Relaxed structures: C2/m NiPS3(001) on I41/amd TbPO4(110)

1 cell of NiPS3(001) on 2 of TbPO4(110), with [100] along [001]; the film is strained by +4.1% and −3.1% in the plane and −0.6% along its normal. The learned potential PET-MAD placed the film on the substrate, for up to three pairs of terminations. DFT then relaxed up to 6 Å on each side of the interface, with the rest of the substrate held and the rest of the film rigid, and the same atoms of each slab alone.

The interface (16 Ni, 64 O, 32 P, 48 S and 16 Tb atoms), relaxed in r2SCAN+rVV10:
176
Lattice="3.1848 5.132 0 -8.2698 5.132 0 0 0 57.6" pbc="T T F"
O -1.213 1.258 7.163
O -1.316 3.864 7.152
O -3.756 6.39 7.163
O -3.859 8.996 7.152
P -1.271 2.564 7.955
P -3.813 7.696 7.955
Tb -5.41 5.13 8.159
Tb 0.318 5.13 8.159
O -2.55 2.287 8.846
O -5.092 7.419 8.846
O -0.001 2.847 8.857
O -2.544 7.979 8.857
O -3.789 4.786 9.664
O 1.938 4.786 9.664
O -7.029 5.481 9.659
O -1.302 5.481 9.659
P -0.001 0.001 10.504
Tb -4.135 2.566 10.475
Tb 1.592 2.566 10.475
P -2.544 5.133 10.504
O -2.335 3.866 11.349
O -4.878 8.998 11.349
O -0.206 1.265 11.353
O -2.749 6.397 11.353
O -5.196 3.868 12.06
O 0.532 3.868 12.06
O -5.616 6.395 12.06
O 0.111 6.395 12.06
Tb -1.271 2.566 12.916
P -5.406 5.132 12.916
P 0.321 5.132 12.916
Tb -3.814 7.698 12.916
O -6.634 4.769 13.768
O -0.906 4.769 13.768
O -4.179 5.495 13.768
O 1.549 5.495 13.768
O 0.365 2.203 14.497
O -2.907 2.929 14.497
O -2.178 7.335 14.497
O -5.45 8.061 14.497
Tb 0 0 15.349
P -4.135 2.566 15.349
P 1.592 2.566 15.349
Tb -2.542 5.132 15.349
O -4.355 3.827 16.201
O 1.372 3.827 16.201
O -6.457 6.437 16.201
O -0.73 6.437 16.201
O -1.051 1.305 16.93
O -1.491 3.827 16.93
O -3.594 6.437 16.93
O -4.034 8.959 16.93
P -1.271 2.566 17.782
Tb -5.406 5.132 17.782
Tb 0.321 5.132 17.782
P -3.814 7.698 17.782
O -2.499 2.203 18.634
O -0.044 2.929 18.634
O -5.041 7.335 18.634
O -2.586 8.061 18.634
O -3.77 4.769 19.364
O 1.957 4.769 19.364
O -7.042 5.495 19.364
O -1.315 5.495 19.364
P 0 0 20.215
Tb -4.135 2.566 20.215
Tb 1.592 2.566 20.215
P -2.542 5.132 20.215
O -0.216 1.261 21.073
O -2.323 3.867 21.065
O -2.759 6.393 21.073
O -4.865 8.998 21.065
O -5.182 3.868 21.815
O 0.546 3.868 21.815
O -5.618 6.392 21.796
O 0.109 6.392 21.796
Tb -1.273 2.569 22.659
P -5.412 5.135 22.657
P 0.315 5.135 22.657
Tb -3.816 7.701 22.659
O -6.668 4.786 23.484
O -0.941 4.786 23.483
O -4.182 5.496 23.519
O 1.545 5.496 23.519
O -2.886 2.895 24.246
O -5.428 8.027 24.247
O 0.297 2.282 24.309
O -2.246 7.414 24.309
Tb -0.007 0.006 25.051
Tb -2.55 5.138 25.05
P -6.669 7.685 25.15
P -0.942 7.685 25.15
O -6.54 6.365 25.902
O -0.812 6.365 25.902
O -4.2 3.825 26.001
O 1.527 3.825 26.001
S -0.552 0.611 28.452
S -6.15 4.058 28.534
S -0.423 4.058 28.534
S -3.094 5.742 28.452
S -3.219 2.273 28.585
S -5.762 7.405 28.585
P -4.154 4.039 28.929
P 1.573 4.04 28.929
Ni -6.913 5.793 30.039
Ni -1.185 5.793 30.039
Ni -1.366 2.371 30.07
Ni -3.909 7.503 30.07
P -4.14 4.095 31.097
P 1.587 4.096 31.097
S 0.538 2.389 31.574
S -2.164 4.088 31.56
S -5.033 5.855 31.557
S 0.694 5.856 31.557
S -2.005 7.521 31.573
S -4.707 9.22 31.56
S -1.47 2.317 34.848
S -4.152 4.069 34.84
S 1.575 4.069 34.84
S -6.913 5.694 34.848
S -1.185 5.694 34.848
S -4.013 7.449 34.848
P 0.486 2.315 35.288
P -2.056 7.447 35.288
Ni -2.268 4.033 36.361
Ni -5.021 5.741 36.361
Ni 0.707 5.741 36.361
Ni -4.811 9.165 36.361
P 0.494 2.328 37.434
P -2.048 7.46 37.434
S -0.594 0.574 37.882
S -3.276 2.325 37.874
S -6.104 4.08 37.874
S -0.376 4.08 37.874
S -3.137 5.706 37.882
S -5.819 7.457 37.874
S 0.525 2.376 41.133
S -2.236 4.002 41.141
S -5.063 5.757 41.141
S 0.664 5.757 41.141
S -2.018 7.508 41.133
S -4.778 9.134 41.141
P -0.564 0.622 41.581
P -3.106 5.754 41.581
Ni -3.319 2.341 42.654
Ni -6.071 4.049 42.654
Ni -0.344 4.049 42.654
Ni -5.861 7.473 42.654
P -0.556 0.635 43.727
P -3.098 5.767 43.727
S -1.427 2.388 44.167
S -4.187 4.013 44.175
S 1.54 4.013 44.175
S -6.869 5.765 44.167
S -1.142 5.765 44.167
S -3.969 7.52 44.167
S -0.526 0.684 47.426
S -3.286 2.31 47.434
S -6.113 4.064 47.434
S -0.386 4.064 47.434
S -3.068 5.816 47.426
S -5.828 7.442 47.434
P -4.157 4.062 47.874
P 1.571 4.062 47.874
Ni -1.394 2.357 48.947
Ni -6.911 5.78 48.947
Ni -1.184 5.78 48.947
Ni -3.937 7.489 48.947
P -4.149 4.075 50.02
P 1.579 4.075 50.02
S 0.49 2.321 50.468
S -2.192 4.073 50.46
S -5.019 5.827 50.46
S 0.708 5.827 50.46
S -2.052 7.453 50.468
S -4.734 9.205 50.46

The strained slab of C2/m NiPS3(001) alone (16 Ni, 16 P and 48 S atoms), relaxed in r2SCAN+rVV10:
80
Lattice="3.1848 5.132 0 -8.2698 5.132 0 0 0 35.84" pbc="T T F"
S -0.549 0.644 6.946
S -3.09 5.776 6.946
S -3.255 2.308 6.952
S -6.125 4.088 6.953
S -0.398 4.089 6.952
S -5.798 7.438 6.953
P -4.147 4.074 7.401
P 1.581 4.074 7.401
Ni -1.376 2.356 8.472
Ni -6.917 5.793 8.473
Ni -1.189 5.794 8.472
Ni -3.919 7.487 8.473
P -4.142 4.082 9.561
P 1.586 4.082 9.561
S 0.526 2.374 10.002
S -2.159 4.064 9.995
S -5.039 5.849 9.995
S 0.689 5.851 9.994
S -2.017 7.506 10.002
S -4.702 9.195 9.995
S -1.431 2.376 13.26
S -4.113 4.128 13.252
S 1.614 4.128 13.252
S -6.874 5.753 13.26
S -1.146 5.753 13.26
S -3.974 7.508 13.26
P 0.525 2.374 13.7
P -2.017 7.506 13.7
Ni -2.229 4.092 14.774
Ni -4.982 5.8 14.774
Ni 0.746 5.8 14.774
Ni -4.772 9.224 14.774
P 0.534 2.387 15.847
P -2.009 7.519 15.847
S -0.555 0.633 16.295
S -3.237 2.384 16.287
S -6.064 4.139 16.287
S -0.337 4.139 16.287
S -3.098 5.765 16.295
S -5.779 7.516 16.287
S 0.564 2.435 19.545
S -1.979 7.567 19.545
S -2.196 4.061 19.553
S -5.024 5.816 19.553
S 0.703 5.816 19.553
S -4.739 9.193 19.553
P -0.525 0.681 19.993
P -3.067 5.813 19.993
Ni -3.279 2.4 21.067
Ni -6.032 4.108 21.067
Ni -0.304 4.108 21.067
Ni -5.822 7.532 21.067
P -0.517 0.694 22.14
P -3.059 5.826 22.14
S -1.387 2.447 22.58
S -4.148 4.072 22.587
S 1.58 4.072 22.587
S -6.83 5.824 22.58
S -1.102 5.824 22.58
S -3.93 7.579 22.58
S -0.486 0.743 25.838
S -3.247 2.369 25.846
S -6.074 4.123 25.846
S -0.347 4.123 25.846
S -3.029 5.875 25.838
S -5.789 7.501 25.846
P -4.117 4.121 26.286
P 1.61 4.121 26.286
Ni -1.355 2.416 27.36
Ni -6.872 5.84 27.36
Ni -1.145 5.839 27.36
Ni -3.897 7.548 27.36
P -4.109 4.134 28.433
P 1.618 4.134 28.433
S 0.529 2.38 28.881
S -2.153 4.132 28.873
S -4.98 5.886 28.873
S 0.747 5.886 28.873
S -2.013 7.512 28.881
S -4.695 9.264 28.873
